Relaxed structures from a DFT study of N in place of O at the 180° domain wall on (100) in polar orthorhombic (Pca21) HfO2

They can include metastable forms and reference structures, such as a clean host or a free molecule. Learned potentials proposed many of the starting structures, and made any amorphous part.

The defect with the wall at one place (Hf64NO127, charge -1), relaxed in r2SCAN+rVV10:
192
Lattice="5.0433 5.0175 0 -5.0433 5.0175 0 0.0001 -0.3324 41.897" pbc="T T T"
O -1.264 3.902 0.122
O 3.779 3.902 0.122
O -3.825 6.085 0.514
O 1.218 6.085 0.514
Hf -0.2 2.416 1.137
Hf -0.2 7.434 1.136
Hf -2.679 4.729 1.477
Hf 2.364 4.729 1.477
O -1.015 5.821 2.102
O 4.028 5.821 2.102
O 1.087 3.364 2.502
O 1.087 8.381 2.502
O -1.444 3.39 2.729
O -1.444 8.408 2.73
O -3.465 5.74 3.21
O 1.578 5.739 3.21
Hf -0.192 4.743 3.761
Hf -0.192 9.761 3.762
Hf 2.339 2.38 4.094
Hf 2.339 7.398 4.094
O -0.91 1.39 4.659
O -0.91 6.408 4.659
O 1.076 3.743 5.135
O 1.076 8.76 5.135
O -1.443 3.747 5.337
O 3.6 3.748 5.337
O -3.416 6.403 5.843
O 1.627 6.403 5.842
Hf -0.19 2.375 6.385
Hf -0.189 7.393 6.385
Hf -2.708 4.713 6.716
Hf 2.335 4.713 6.716
O -0.889 5.694 7.251
O 4.155 5.694 7.251
O 1.084 3.336 7.76
O 1.084 8.353 7.76
O -1.441 3.336 7.951
O -1.441 8.354 7.951
O -3.416 5.688 8.459
O 1.628 5.687 8.459
Hf -0.183 4.69 9.005
Hf -0.182 9.707 9.004
Hf 2.336 2.358 9.336
Hf 2.336 7.375 9.337
O -0.899 1.355 9.867
O -0.9 6.372 9.866
O 1.076 3.71 10.376
O 1.076 8.728 10.376
O -1.441 3.703 10.579
O 3.602 3.703 10.579
O -3.428 6.36 11.05
O 1.615 6.36 11.05
Hf -0.186 2.321 11.627
Hf -0.185 7.338 11.627
Hf -2.717 4.686 11.96
Hf 2.327 4.686 11.959
O -0.942 5.675 12.507
O 4.101 5.675 12.507
O 1.083 3.309 12.979
O 1.083 8.326 12.979
O -1.437 3.289 13.211
O -1.437 8.307 13.211
O -3.543 5.732 13.606
O 1.499 5.732 13.606
Hf -0.153 4.631 14.249
Hf -0.152 9.649 14.249
Hf 2.33 2.309 14.582
Hf 2.329 7.326 14.582
O -1.318 5.958 15.207
O 3.726 5.959 15.208
O -3.798 3.769 15.589
O 1.245 3.768 15.589
O -1.254 3.501 15.822
O -1.254 8.518 15.822
O 1.307 1.304 16.188
O 1.308 6.322 16.189
Hf -2.334 4.957 16.869
Hf 2.71 4.956 16.87
Hf 0.152 2.632 17.198
Hf 0.152 7.65 17.201
O -1.512 1.545 17.79
O -1.513 6.564 17.79
O -3.612 3.984 18.201
O 1.431 3.983 18.201
O -1.087 3.959 18.427
O 3.956 3.96 18.429
O 0.936 1.593 18.89
O 0.936 6.609 18.89
Hf -2.33 2.588 19.489
Hf 2.712 2.587 19.491
Hf 0.178 4.95 19.821
Hf -4.865 4.956 19.826
O -1.628 5.92 20.347
O 3.413 5.922 20.347
O -3.609 3.563 20.832
O 1.433 3.561 20.836
O -1.081 3.56 21.03
O -1.085 8.581 21.027
O 0.885 0.904 21.541
O 0.889 5.917 21.531
Hf -2.34 4.904 22.117
Hf 2.697 4.906 22.111
Hf 0.173 7.597 22.437
Hf 0.167 2.586 22.458
O -1.65 1.585 22.941
O -1.647 6.612 22.932
O -3.618 3.942 23.46
O 1.437 3.94 23.477
O -1.107 3.923 23.646
O 3.958 3.943 23.64
O 0.867 6.599 24.135
O 0.869 1.575 24.165
Hf -2.362 2.554 24.722
Hf 2.702 2.564 24.714
Hf -4.865 4.9 25.06
Hf 0.181 4.923 25.117
O -1.711 5.85 25.539
O 3.42 5.879 25.55
O 1.431 3.451 26.099
O -3.606 3.553 26.081
O -1.092 8.529 26.249
O -1.098 3.495 26.277
O 0.854 0.84 26.825
N 0.862 5.862 26.804
Hf -2.339 4.88 27.32
Hf 2.643 4.92 27.299
Hf 0.168 7.54 27.638
Hf 0.184 2.55 27.668
O -1.629 1.554 28.213
O -1.691 6.592 28.188
O -3.591 3.903 28.722
O 1.444 3.895 28.75
O -1.081 3.916 28.902
O 3.951 3.909 28.933
O 0.864 1.552 29.448
O 0.857 6.589 29.48
Hf -2.343 2.526 29.927
Hf 2.707 2.534 29.932
Hf -4.864 4.853 30.258
Hf 0.19 4.865 30.272
O -1.648 5.84 30.821
O 3.389 5.845 30.831
O -3.599 3.49 31.353
O 1.445 3.488 31.357
O -1.076 3.482 31.52
O -1.076 8.501 31.534
O 0.876 0.811 32.063
O 0.874 5.824 32.073
Hf -2.338 4.85 32.542
Hf 2.708 4.849 32.551
Hf 0.189 2.515 32.886
Hf 0.191 7.534 32.889
O -1.633 1.52 33.447
O -1.635 6.537 33.444
O -3.59 3.869 33.968
O 1.453 3.867 33.971
O -1.074 3.873 34.144
O 3.969 3.871 34.149
O 0.886 1.518 34.671
O 0.887 6.537 34.674
Hf -2.328 2.493 35.171
Hf 2.715 2.49 35.171
Hf -4.842 4.826 35.505
Hf 0.201 4.825 35.504
O -1.621 5.818 36.07
O 3.423 5.819 36.071
O -3.587 3.456 36.579
O 1.456 3.455 36.58
O -1.064 3.457 36.774
O -1.064 8.475 36.775
O 0.917 0.79 37.26
O 0.916 5.807 37.26
Hf -2.326 4.825 37.794
Hf 2.716 4.825 37.794
Hf 0.207 2.464 38.127
Hf 0.207 7.481 38.127
O -1.564 1.462 38.707
O -1.564 6.479 38.707
O -3.584 3.811 39.184
O 1.459 3.811 39.184
O -1.073 3.841 39.408
O 3.971 3.841 39.409
O 1.027 1.385 39.817
O 1.027 6.403 39.817
Hf -2.347 2.47 40.413
Hf 2.696 2.47 40.414
Hf -4.827 4.784 40.752
Hf 0.216 4.784 40.752
O -1.205 1.114 41.404
O -1.205 6.131 41.404
O 1.276 3.3 41.79
O 1.276 8.317 41.79

The defect with the wall at one place (Hf64NO127, charge -1), relaxed in r2SCAN+rVV10:
192
Lattice="5.0433 5.0175 0 -5.0433 5.0175 0 0.0001 -0.3324 41.897" pbc="T T T"
O -1.28 3.881 0.112
O 3.763 3.882 0.112
O -3.84 6.078 0.481
O 1.203 6.078 0.481
Hf -0.198 2.425 1.148
Hf -0.198 7.443 1.148
Hf -2.683 4.75 1.479
Hf 2.36 4.75 1.479
O -1.022 5.839 2.082
O 4.022 5.839 2.082
O 1.08 3.401 2.489
O 1.08 8.419 2.489
O -1.444 3.424 2.719
O -1.444 8.441 2.719
O -3.467 5.791 3.183
O 1.576 5.791 3.183
Hf -0.202 4.797 3.769
Hf 4.842 4.797 3.769
Hf 2.333 2.433 4.102
Hf 2.333 7.45 4.102
O -0.904 1.462 4.639
O -0.904 6.48 4.639
O 1.077 3.821 5.121
O 1.077 8.838 5.122
O -1.45 3.823 5.319
O 3.593 3.823 5.319
O -3.419 6.485 5.828
O 1.624 6.484 5.829
Hf -0.188 2.475 6.391
Hf -0.189 7.493 6.392
Hf -2.703 4.804 6.725
Hf 2.341 4.803 6.727
O -0.883 5.791 7.226
O 4.162 5.791 7.227
O 1.081 3.443 7.754
O 1.081 8.462 7.754
O -1.439 3.448 7.928
O -1.439 8.465 7.93
O -3.395 5.804 8.451
O 1.648 5.805 8.45
Hf -0.184 4.825 9.007
Hf 4.86 4.825 9.009
Hf 2.342 7.506 9.347
Hf 2.342 2.482 9.351
O -0.867 1.519 9.834
O -0.865 6.535 9.834
O -3.955 3.874 10.375
O 1.086 3.872 10.371
O -1.44 3.869 10.54
O 3.607 3.865 10.537
O -3.39 6.535 11.073
O 1.648 6.539 11.062
Hf -0.18 2.52 11.632
Hf -0.173 7.536 11.627
Hf -2.691 4.839 11.979
Hf 2.347 4.845 11.957
O -0.868 0.808 12.44
O -0.865 5.836 12.45
O 1.092 3.479 12.985
O 1.08 8.499 13.002
O -1.417 3.501 13.159
O 3.604 3.481 13.154
O -3.389 5.846 13.685
O 1.658 5.838 13.656
Hf -0.161 4.868 14.238
Hf 4.861 4.859 14.231
Hf 2.342 2.523 14.578
Hf 2.338 7.519 14.634
O -0.811 1.576 15.053
O -0.899 6.562 15.065
O 1.082 3.873 15.6
O -3.955 3.974 15.618
O -1.426 3.929 15.793
O 3.611 3.912 15.766
O 1.663 1.567 16.341
N 1.658 6.58 16.32
Hf -0.183 2.544 16.837
Hf -0.123 7.521 16.816
Hf -2.708 4.873 17.184
Hf 2.351 4.901 17.155
O -0.834 0.834 17.706
O -0.896 5.871 17.73
O 1.068 3.522 18.239
O 1.076 8.548 18.266
O -1.443 3.51 18.42
O 3.612 3.518 18.453
O -3.389 5.874 18.962
O 1.658 5.855 18.994
Hf -0.18 4.9 19.445
Hf 4.856 4.892 19.45
Hf -2.714 2.558 19.788
Hf 2.34 2.57 19.776
O -0.881 1.581 20.342
O -0.874 6.593 20.352
O -3.967 3.936 20.87
O 1.077 3.934 20.866
O -1.445 3.942 21.043
O 3.598 3.939 21.058
O 1.634 1.592 21.572
O 1.637 6.615 21.583
Hf -0.185 2.577 22.063
Hf -0.187 7.595 22.072
Hf -2.716 4.91 22.401
Hf 2.326 4.908 22.404
O -0.903 0.901 22.973
O -0.905 5.918 22.975
O 1.064 3.562 23.48
O 1.064 8.581 23.482
O -1.451 3.562 23.678
O 3.592 3.563 23.684
O -3.431 5.922 24.164
O 1.611 5.921 24.166
Hf -0.196 4.949 24.692
Hf 4.849 4.952 24.693
Hf -2.729 2.588 25.025
Hf 2.314 2.588 25.026
O -0.952 1.593 25.62
O -0.952 6.609 25.621
O -3.973 3.96 26.083
O 1.07 3.959 26.082
O -1.448 3.983 26.312
O 3.595 3.983 26.313
O 1.495 1.545 26.722
O 1.496 6.563 26.723
Hf -0.168 2.632 27.316
Hf -0.168 7.65 27.316
Hf -2.725 4.957 27.646
Hf 2.318 4.958 27.646
O -1.322 1.304 28.323
O -1.323 6.322 28.323
O 1.237 3.501 28.689
O 1.237 8.519 28.69
O -1.262 3.769 28.925
O 3.781 3.768 28.925
O -3.74 5.959 29.304
O 1.303 5.959 29.304
Hf -2.345 2.309 29.935
Hf -2.345 7.327 29.935
Hf 0.138 4.633 30.266
Hf 0.138 9.65 30.266
O -1.513 5.734 30.907
O 3.531 5.734 30.907
O 1.422 3.29 31.3
O 1.422 8.308 31.3
O -1.098 3.312 31.537
O -1.098 8.329 31.537
O -4.113 5.677 32.002
O 0.93 5.677 32.002
Hf -2.341 4.688 32.557
Hf 2.703 4.688 32.557
Hf 0.172 2.32 32.888
Hf 0.172 7.337 32.888
O -1.624 6.358 33.466
O 3.419 6.358 33.465
O -3.617 3.704 33.93
O 1.426 3.704 33.93
O -1.092 3.709 34.143
O 3.952 3.709 34.143
O 0.894 1.352 34.638
O 0.894 6.369 34.638
Hf -2.35 2.36 35.183
Hf -2.349 7.378 35.183
Hf -4.871 4.69 35.509
Hf 0.173 4.689 35.509
O -1.626 5.7 36.063
O 3.417 5.7 36.063
O -3.612 3.343 36.556
O 1.431 3.343 36.556
O -1.094 3.346 36.77
O -1.094 8.364 36.77
O 0.898 0.692 37.236
O 0.898 5.71 37.235
Hf -2.348 4.732 37.805
Hf 2.696 4.732 37.805
Hf 0.184 2.363 38.135
Hf 0.184 7.381 38.135
O -1.588 1.373 38.7
O -1.588 6.39 38.7
O -3.616 3.738 39.163
O 1.427 3.738 39.163
O -1.097 3.761 39.4
O 3.946 3.761 39.4
O 1.011 1.318 39.794
O 1.011 6.335 39.794
Hf -2.379 2.416 40.426
Hf 2.664 2.416 40.426
Hf -4.863 4.741 40.757
Hf 0.181 4.741 40.757
O -1.215 1.09 41.398
O -1.215 6.108 41.398
O 1.264 3.282 41.773
O 1.264 8.3 41.774

The defect with the wall at one place (Hf64NO127, charge -1), relaxed in r2SCAN+rVV10:
192
Lattice="5.0433 5.0175 0 -5.0433 5.0175 0 0.0001 -0.3324 41.897" pbc="T T T"
O -1.266 3.901 0.116
O 3.777 3.901 0.116
O -3.829 6.085 0.505
O 1.214 6.085 0.505
Hf -0.206 2.415 1.141
Hf -0.205 7.433 1.141
Hf -2.685 4.729 1.48
Hf 2.358 4.729 1.48
O -1.019 5.817 2.092
O 4.024 5.818 2.092
O 1.082 3.361 2.496
O 1.082 8.379 2.496
O -1.45 3.389 2.723
O -1.45 8.407 2.723
O -3.471 5.738 3.201
O 1.572 5.738 3.201
Hf -0.198 4.74 3.766
Hf -0.198 9.758 3.766
Hf 2.333 2.378 4.098
Hf 2.333 7.395 4.098
O -0.914 1.39 4.65
O -0.914 6.408 4.65
O 1.07 3.743 5.129
O 1.07 8.76 5.129
O -1.45 3.745 5.331
O 3.594 3.745 5.33
O -3.422 6.4 5.834
O 1.621 6.4 5.834
Hf -0.196 2.374 6.39
Hf -0.196 7.391 6.389
Hf -2.713 4.711 6.721
Hf 2.33 4.711 6.721
O -0.893 5.69 7.242
O 4.15 5.69 7.242
O 1.078 3.332 7.755
O 1.078 8.349 7.755
O -1.447 3.336 7.945
O -1.447 8.353 7.945
O -3.421 5.686 8.451
O 1.623 5.686 8.451
Hf -0.188 4.687 9.01
Hf -0.188 9.704 9.01
Hf 2.331 2.355 9.342
Hf 2.331 7.373 9.342
O -0.902 1.355 9.858
O -0.903 6.372 9.857
O 1.071 3.711 10.372
O 1.071 8.729 10.371
O -1.447 3.7 10.574
O 3.597 3.7 10.573
O -3.433 6.358 11.042
O 1.609 6.356 11.041
Hf -0.191 2.319 11.634
Hf -0.191 7.336 11.633
Hf -2.722 4.686 11.966
Hf 2.321 4.684 11.966
O -0.947 5.671 12.497
O 4.095 5.672 12.496
O 1.076 3.306 12.978
O 1.077 8.324 12.974
O -1.442 3.29 13.206
O -1.445 8.305 13.207
O -3.554 5.733 13.598
O 1.491 5.732 13.594
Hf -0.158 4.631 14.256
Hf -0.16 9.646 14.253
Hf 2.318 2.305 14.594
Hf 2.324 7.324 14.584
O -1.328 5.955 15.199
O 3.716 5.954 15.197
O -3.804 3.769 15.582
O 1.235 3.77 15.592
O -1.26 3.497 15.819
O -1.266 8.517 15.817
O 1.299 1.305 16.189
O 1.297 6.318 16.168
Hf -2.337 4.951 16.881
Hf 2.697 4.954 16.874
Hf 0.142 2.636 17.217
Hf 0.148 7.647 17.195
O -1.519 1.537 17.785
O -1.517 6.564 17.782
O -3.623 3.981 18.192
O 1.436 3.976 18.211
O -1.108 3.943 18.433
O 3.959 3.964 18.424
O 0.938 6.602 18.849
O 0.934 1.585 18.889
Hf -2.35 2.577 19.49
Hf 2.712 2.592 19.479
Hf -4.86 4.951 19.818
Hf 0.186 4.975 19.877
O -1.681 5.901 20.337
O 3.457 5.933 20.35
O 1.432 3.497 20.847
O -3.601 3.6 20.825
O -1.087 8.57 21.023
O -1.093 3.539 21.055
N 0.892 5.92 21.547
O 0.876 0.889 21.58
Hf -2.335 4.917 22.09
Hf 2.653 4.957 22.068
Hf 0.187 2.588 22.43
Hf 0.172 7.579 22.401
O -1.613 1.584 22.991
O -1.675 6.622 22.964
O -3.591 3.934 23.483
O 1.445 3.929 23.51
O 3.953 3.944 23.703
O -1.079 3.951 23.673
O 0.874 1.584 24.212
O 0.867 6.618 24.24
Hf -2.34 2.56 24.695
Hf 2.711 2.569 24.7
Hf -4.862 4.891 25.025
Hf 0.191 4.901 25.039
O -1.643 5.878 25.592
O 3.393 5.882 25.602
O -3.599 3.527 26.117
O 1.446 3.525 26.123
O -1.076 3.515 26.287
O -1.075 8.536 26.301
O 0.877 0.847 26.832
O 0.875 5.861 26.841
Hf -2.337 4.884 27.309
Hf 2.709 4.883 27.319
Hf 0.189 2.551 27.653
Hf 0.189 7.57 27.656
O -1.638 1.559 28.211
O -1.64 6.576 28.208
O -3.591 3.904 28.737
O 1.452 3.902 28.74
O -1.074 3.912 28.904
O 3.97 3.91 28.909
O 0.876 1.556 29.447
O 0.877 6.574 29.449
Hf -2.329 2.528 29.934
Hf 2.713 2.525 29.934
Hf -4.849 4.862 30.275
Hf 0.194 4.861 30.273
O -1.641 5.839 30.823
O 3.403 5.841 30.824
O -3.593 3.486 31.352
O 1.45 3.485 31.352
O -1.069 3.481 31.519
O -1.069 8.499 31.521
O 0.885 0.81 32.059
O 0.884 5.827 32.059
Hf -2.33 4.844 32.553
Hf 2.713 4.844 32.553
Hf 0.194 2.512 32.893
Hf 0.194 7.529 32.892
O -1.63 1.518 33.438
O -1.63 6.536 33.438
O -3.588 3.867 33.964
O 1.455 3.867 33.964
O -1.071 3.868 34.139
O 3.972 3.868 34.14
O 0.89 1.514 34.664
O 0.891 6.532 34.664
Hf -2.326 2.489 35.176
Hf 2.718 2.489 35.176
Hf -4.842 4.824 35.509
Hf 0.202 4.824 35.509
O -1.62 5.814 36.062
O 3.423 5.814 36.062
O -3.587 3.452 36.573
O 1.456 3.452 36.573
O -1.064 3.456 36.768
O -1.064 8.473 36.768
O 0.917 0.788 37.252
O 0.917 5.806 37.252
Hf -2.327 4.821 37.798
Hf 2.716 4.821 37.798
Hf 0.205 2.46 38.132
Hf 0.205 7.477 38.132
O -1.568 1.461 38.697
O -1.568 6.479 38.697
O -3.587 3.811 39.177
O 1.456 3.811 39.177
O -1.075 3.838 39.402
O 3.968 3.838 39.402
O 1.024 1.383 39.808
O 1.024 6.401 39.808
Hf -2.352 2.47 40.417
Hf 2.692 2.47 40.417
Hf -4.831 4.784 40.756
Hf 0.212 4.784 40.756
O -1.209 1.114 41.394
O -1.209 6.131 41.394
O 1.273 3.298 41.783
O 1.273 8.316 41.783

The defect with the wall at one place (Hf64NO127, charge -1), relaxed in r2SCAN+rVV10:
192
Lattice="5.0433 5.0175 0 -5.0433 5.0175 0 0.0001 -0.3324 41.897" pbc="T T T"
O -1.268 3.896 0.118
O 3.775 3.896 0.118
O -3.831 6.088 0.494
O 1.212 6.088 0.493
Hf -0.188 2.436 1.144
Hf -0.188 7.453 1.144
Hf -2.672 4.758 1.476
Hf 2.371 4.758 1.476
O -1.014 5.853 2.093
O 4.029 5.853 2.093
O 1.089 3.412 2.496
O 1.088 8.429 2.496
O -1.436 3.434 2.727
O -1.436 8.451 2.727
O -3.46 5.799 3.194
O 1.584 5.799 3.194
Hf -0.193 4.807 3.766
Hf 4.85 4.807 3.766
Hf 2.339 2.442 4.099
Hf 2.339 7.46 4.099
O -0.9 1.468 4.65
O -0.9 6.486 4.65
O 1.082 3.827 5.129
O 1.082 8.845 5.128
O -1.444 3.831 5.329
O 3.599 3.831 5.329
O -3.416 6.493 5.838
O 1.628 6.492 5.837
Hf -0.184 2.481 6.389
Hf -0.184 7.499 6.389
Hf -2.7 4.81 6.723
Hf 2.343 4.81 6.723
O -0.884 5.802 7.239
O 4.16 5.802 7.238
O 1.083 3.453 7.759
O 1.083 8.47 7.759
O -1.437 3.455 7.942
O -1.437 8.473 7.942
O -3.399 5.812 8.458
O 1.644 5.812 8.458
Hf -0.183 4.832 9.007
Hf 4.86 4.832 9.007
Hf 2.34 2.491 9.345
Hf 2.34 7.508 9.346
O -0.876 1.516 9.85
O -0.877 6.534 9.85
O -3.958 3.874 10.375
O 1.085 3.874 10.376
O -1.439 3.867 10.558
O 3.604 3.868 10.557
O -3.407 6.538 11.069
O 1.636 6.537 11.069
Hf -0.179 2.518 11.63
Hf -0.179 7.536 11.631
Hf -2.703 4.848 11.963
Hf 2.34 4.846 11.964
O -0.892 0.83 12.47
O -0.891 5.846 12.469
O 1.08 3.488 12.991
O 1.081 8.507 12.989
O -1.436 3.503 13.188
O 3.604 3.501 13.188
O -3.424 5.86 13.658
O 1.62 5.861 13.655
Hf -0.181 4.882 14.253
Hf 4.859 4.884 14.255
Hf 2.325 2.514 14.59
Hf 2.332 7.535 14.584
O -0.939 1.53 15.116
O -0.943 6.543 15.111
O -3.958 3.897 15.593
O 1.081 3.896 15.597
O -1.435 3.912 15.825
O 3.608 3.906 15.818
O 1.498 1.469 16.216
O 1.496 6.489 16.196
Hf -0.155 2.574 16.894
Hf -0.151 7.582 16.87
Hf -2.714 4.887 17.21
Hf 2.322 4.894 17.198
O -1.332 1.243 17.815
O -1.33 6.269 17.817
O 1.246 3.437 18.214
O 1.228 8.456 18.202
O -1.282 3.691 18.441
O 3.784 3.714 18.429
O 1.284 5.91 18.744
O -3.761 5.913 18.788
Hf -2.374 2.244 19.494
Hf -2.348 7.278 19.474
Hf 0.142 9.606 19.808
Hf 0.158 4.612 19.872
O -1.589 5.641 20.39
O 3.551 5.68 20.4
O 1.418 3.173 20.829
O 1.44 8.314 20.809
O -1.098 8.262 21.031
O -1.103 3.238 21.07
O -4.136 5.616 21.548
N 0.938 5.646 21.487
Hf -2.336 4.635 22.085
Hf 2.662 4.674 22.061
Hf 0.182 2.273 22.425
Hf 0.175 7.264 22.392
O -1.656 6.325 22.985
O 3.437 6.306 23.01
O -3.6 3.65 23.469
O 1.436 3.648 23.486
O -1.081 3.669 23.676
O -1.091 8.684 23.703
O 0.888 1.304 24.2
O 0.881 6.334 24.22
Hf -2.346 2.305 24.695
Hf -2.337 7.332 24.696
Hf 0.182 4.636 25.032
Hf 0.172 9.644 25.02
O -1.634 5.635 25.594
O 3.402 5.639 25.605
O 1.442 3.288 26.115
O 1.44 8.306 26.111
O -1.085 3.278 26.289
O -1.084 8.298 26.302
O -4.17 5.637 26.827
O 0.871 5.634 26.832
Hf -2.34 4.667 27.308
Hf 2.706 4.666 27.316
Hf 0.185 2.324 27.651
Hf 0.186 7.344 27.654
O -1.648 6.364 28.21
O 3.396 6.365 28.212
O -3.601 3.7 28.732
O 1.442 3.699 28.734
O -1.078 3.709 28.902
O -1.078 8.725 28.907
O 0.875 1.36 29.445
O 0.876 6.378 29.446
Hf -2.338 2.345 29.932
Hf -2.339 7.36 29.933
Hf -4.858 4.673 30.272
Hf 0.185 4.672 30.271
O -1.642 5.666 30.821
O 3.402 5.668 30.822
O 1.447 3.32 31.35
O 1.447 8.338 31.35
O -1.078 3.316 31.52
O -1.078 8.333 31.521
O 0.876 0.652 32.055
O 0.875 5.669 32.055
Hf -2.334 4.699 32.552
Hf 2.708 4.699 32.552
Hf 0.19 2.36 32.892
Hf 0.19 7.377 32.891
O -1.641 1.38 33.438
O -1.641 6.398 33.438
O -3.599 3.737 33.96
O 1.445 3.737 33.961
O -1.076 3.739 34.138
O 3.968 3.739 34.139
O 0.888 1.391 34.663
O 0.888 6.409 34.663
Hf -2.336 2.38 35.174
Hf -2.336 7.398 35.174
Hf -4.851 4.709 35.509
Hf 0.192 4.709 35.509
O -1.621 5.715 36.061
O 3.422 5.715 36.061
O -3.591 3.359 36.572
O 1.452 3.359 36.572
O -1.074 3.363 36.77
O -1.074 8.381 36.77
O 0.907 0.704 37.25
O 0.907 5.721 37.25
Hf -2.331 4.748 37.798
Hf 2.712 4.748 37.798
Hf 0.201 2.383 38.132
Hf 0.201 7.401 38.132
O -1.576 1.392 38.705
O -1.576 6.409 38.705
O -3.599 3.757 39.172
O 1.444 3.757 39.172
O -1.08 3.779 39.403
O 3.963 3.779 39.403
O 1.022 1.338 39.807
O 1.022 6.356 39.807
Hf -2.363 2.432 40.421
Hf 2.68 2.432 40.421
Hf -4.847 4.755 40.753
Hf 0.196 4.755 40.753
O -1.204 1.103 41.406
O -1.204 6.12 41.406
O 1.276 3.295 41.781
O 1.276 8.312 41.781

The defect with the wall at one place (Hf64NO127, charge -1), relaxed in r2SCAN+rVV10:
192
Lattice="5.0433 5.0175 0 -5.0433 5.0175 0 0.0001 -0.3324 41.897" pbc="T T T"
O -1.266 3.898 0.116
O 3.777 3.898 0.116
O -3.828 6.084 0.503
O 1.216 6.083 0.503
Hf -0.202 2.416 1.141
Hf -0.202 7.434 1.142
Hf -2.681 4.731 1.48
Hf 2.362 4.731 1.48
O -1.014 5.818 2.092
O 4.029 5.818 2.092
O 1.087 3.364 2.496
O 1.087 8.381 2.496
O -1.444 3.391 2.723
O -1.444 8.409 2.723
O -3.463 5.742 3.202
O 1.58 5.742 3.202
Hf -0.191 4.743 3.767
Hf -0.191 9.76 3.767
Hf 2.342 2.381 4.1
Hf 2.343 7.398 4.1
O -0.901 1.397 4.65
O -0.901 6.415 4.65
O 1.081 3.748 5.13
O 1.081 8.766 5.131
O -1.439 3.751 5.328
O 3.604 3.751 5.328
O -3.406 6.407 5.839
O 1.637 6.407 5.839
Hf -0.183 2.382 6.391
Hf -0.183 7.4 6.391
Hf -2.698 4.717 6.724
Hf 2.345 4.717 6.723
O -0.871 5.693 7.239
O 4.172 5.693 7.239
O 1.092 3.339 7.76
O 1.092 8.357 7.76
O -1.433 3.341 7.939
O -1.434 8.358 7.939
O -3.392 5.69 8.463
O 1.651 5.69 8.463
Hf -0.171 4.696 9.009
Hf -0.171 9.713 9.008
Hf 2.354 2.364 9.348
Hf 2.353 7.381 9.348
O -0.862 1.38 9.846
O -0.863 6.397 9.847
O 1.095 3.728 10.38
O 1.095 8.746 10.381
O -1.425 3.722 10.555
O 3.619 3.723 10.553
O -3.38 6.386 11.077
O 1.663 6.386 11.076
Hf -0.167 2.349 11.628
Hf -0.168 7.368 11.63
Hf -2.687 4.687 11.966
Hf 2.357 4.686 11.969
O -0.857 5.661 12.462
O 4.187 5.663 12.464
O 1.102 3.302 12.992
O 1.103 8.32 12.995
O -1.419 3.315 13.174
O -1.421 8.328 13.172
O -3.388 5.657 13.685
O 1.656 5.661 13.682
Hf -0.157 4.66 14.251
Hf -0.16 9.681 14.255
Hf 2.356 2.321 14.589
Hf 2.364 7.354 14.587
O -0.868 1.338 15.093
O -0.873 6.345 15.087
O 1.1 3.686 15.602
O 1.11 8.719 15.614
O -1.413 3.68 15.818
O 3.635 3.675 15.79
O -3.384 6.344 16.292
O 1.624 6.335 16.25
Hf -0.165 2.307 16.908
Hf -0.159 7.321 16.862
Hf -2.671 4.655 17.237
Hf 2.346 4.658 17.172
O 4.111 5.647 17.723
O -0.916 5.686 17.764
O 1.097 3.32 18.213
O 1.094 8.299 18.224
O -1.434 8.283 18.43
O -1.404 3.305 18.471
O -3.597 5.727 18.809
O 1.573 5.72 18.76
Hf -0.168 9.621 19.481
Hf -0.05 4.726 19.567
Hf 2.312 2.27 19.782
Hf 2.318 7.303 19.851
O -1.45 5.871 20.417
O 3.74 5.941 20.462
O 1.231 3.648 20.82
O -3.803 3.783 20.831
O -1.279 8.473 21.039
O -1.261 3.469 21.106
N 1.15 6.2 21.291
O 1.274 1.253 21.447
Hf 2.614 4.952 22.034
Hf -2.371 4.912 22.094
Hf 0.114 2.566 22.413
Hf 0.136 7.581 22.368
O -1.555 1.487 23.05
O -1.536 6.511 23.04
O 1.403 3.91 23.441
O -3.631 3.911 23.452
O -1.113 3.904 23.705
O 3.925 3.91 23.707
O 0.91 1.528 24.157
O 0.918 6.55 24.156
Hf -2.36 2.526 24.695
Hf 2.693 2.538 24.677
Hf -4.892 4.878 25.014
Hf 0.161 4.893 25.021
O -1.636 5.881 25.614
O 3.405 5.88 25.624
O -3.627 3.513 26.091
O 1.419 3.517 26.083
O -1.101 3.506 26.298
O -1.102 8.521 26.3
O 0.873 0.842 26.81
O 0.873 5.861 26.81
Hf -2.358 4.87 27.308
Hf 2.687 4.865 27.312
Hf 0.164 2.532 27.642
Hf 0.165 7.552 27.648
O -1.649 1.534 28.213
O -1.649 6.551 28.213
O -3.615 3.883 28.723
O 1.427 3.881 28.721
O -1.097 3.892 28.907
O 3.946 3.891 28.908
O 0.863 1.533 29.435
O 0.864 6.55 29.435
Hf -2.349 2.509 29.93
Hf 2.692 2.507 29.931
Hf -4.869 4.846 30.269
Hf 0.174 4.845 30.268
O -1.655 5.827 30.822
O 3.388 5.828 30.822
O -3.612 3.473 31.343
O 1.431 3.473 31.342
O -1.088 3.467 31.519
O -1.088 8.485 31.519
O 0.871 0.798 32.052
O 0.87 5.815 32.051
Hf -2.346 4.831 32.551
Hf 2.696 4.832 32.55
Hf 0.178 2.499 32.89
Hf 0.178 7.516 32.889
O -1.644 1.504 33.436
O -1.644 6.522 33.436
O -3.603 3.854 33.959
O 1.44 3.854 33.959
O -1.085 3.856 34.139
O 3.958 3.856 34.139
O 0.878 1.502 34.659
O 0.879 6.519 34.659
Hf -2.339 2.478 35.174
Hf 2.705 2.478 35.174
Hf -4.854 4.813 35.507
Hf 0.19 4.813 35.507
O -1.63 5.806 36.059
O 3.413 5.805 36.059
O -3.597 3.444 36.57
O 1.446 3.444 36.569
O -1.074 3.447 36.768
O -1.074 8.465 36.768
O 0.909 0.78 37.248
O 0.908 5.798 37.248
Hf -2.336 4.814 37.797
Hf 2.708 4.814 37.797
Hf 0.198 2.452 38.131
Hf 0.198 7.47 38.131
O -1.573 1.453 38.697
O -1.573 6.471 38.697
O -3.592 3.804 39.175
O 1.451 3.804 39.175
O -1.08 3.831 39.402
O 3.964 3.831 39.402
O 1.021 1.377 39.806
O 1.021 6.394 39.806
Hf -2.355 2.464 40.417
Hf 2.688 2.464 40.417
Hf -4.835 4.779 40.756
Hf 0.209 4.779 40.756
O -1.209 1.111 41.395
O -1.209 6.129 41.395
O 1.273 3.297 41.782
O 1.273 8.314 41.782
